Relaxed crystal structures

ScTi2O5 (C2/c), relaxed in PBEsol:
{"group": "C2/c", "cell": {"a": 9.992, "b": 5.242, "c": 7.146, "beta": 110.92}, "sites": [["Sc", "4a", 0, 0, 0], ["Ti", "8f", 0.1287, 0.4975, 0.2158], ["O", "4e", 0, 0.2077, 0.25], ["O", "8f", 0.0809, 0.3497, 0.9427], ["O", "8f", 0.1971, 0.1724, 0.6655]]}

LaTi2O5 (Pmmn), relaxed in r2SCAN:
{"group": "Pmmn", "origin": 2, "cell": {"a": 3.756, "b": 11.684, "c": 4.915}, "sites": [["La", "2a", 0.25, 0.25, 0.1252], ["Ti", "4e", 0.25, 0.5917, 0.4065], ["O", "2b", 0.25, 0.75, 0.5527], ["O", "4e", 0.25, 0.0809, 0.4597], ["O", "4e", 0.25, 0.625, 0.0574]]}

YTi2O5 (Pmmn), relaxed in r2SCAN:
{"group": "Pmmn", "origin": 2, "cell": {"a": 3.519, "b": 11.742, "c": 4.918}, "sites": [["Y", "2a", 0.25, 0.25, 0.1428], ["Ti", "4e", 0.25, 0.5942, 0.4001], ["O", "2b", 0.25, 0.75, 0.5553], ["O", "4e", 0.25, 0.0801, 0.4277], ["O", "4e", 0.25, 0.6353, 0.0544]]}

Cu2WO5 (C2/m), relaxed in r2SCAN:
{"group": "C2/m", "cell": {"a": 9.529, "b": 6.509, "c": 8.098, "beta": 121.18}, "sites": [["Cu", "4e", 0.25, 0.25, 0], ["Cu", "4i", 0.0577, 0, 0.198], ["W", "4i", 0.409, 0, 0.6897], ["O", "4i", 0.1545, 0, 0.0339], ["O", "4i", 0.2571, 0, 0.4402], ["O", "4i", 0.3198, 0, 0.8323], ["O", "8j", 0.0364, 0.275, 0.7511]]}

CuTi2O5 (C2/c), relaxed in r2SCAN:
{"group": "C2/c", "cell": {"a": 10.353, "b": 4.993, "c": 6.898, "beta": 108.91}, "sites": [["Cu", "4a", 0, 0, 0], ["Ti", "8f", 0.1349, 0.4805, 0.2239], ["O", "4e", 0, 0.1934, 0.25], ["O", "8f", 0.0813, 0.3493, 0.9429], ["O", "8f", 0.206, 0.1915, 0.6669]]}

Sm2ReO5 (P4/n), relaxed in r2SCAN:
{"group": "P4/n", "origin": 2, "cell": {"a": 8.633, "c": 5.76}, "sites": [["Sm", "8g", 0.0996, 0.6078, 0.2495], ["Re", "2c", 0.25, 0.25, 0.1537], ["Re", "2c", 0.25, 0.25, 0.5411], ["O", "2a", 0.25, 0.75, 0], ["O", "2b", 0.25, 0.75, 0.5], ["O", "8g", 0.0504, 0.3411, 0.1005], ["O", "8g", 0.0507, 0.1605, 0.6029]]}

Y2ReO5 (P4/n), relaxed in r2SCAN:
{"group": "P4/n", "origin": 2, "cell": {"a": 8.486, "c": 5.631}, "sites": [["Y", "8g", 0.1004, 0.6095, 0.2497], ["Re", "2c", 0.25, 0.25, 0.1478], ["Re", "2c", 0.25, 0.25, 0.5422], ["O", "2a", 0.25, 0.75, 0], ["O", "2b", 0.25, 0.75, 0.5], ["O", "8g", 0.0481, 0.1567, 0.6024], ["O", "8g", 0.0489, 0.3461, 0.0962]]}
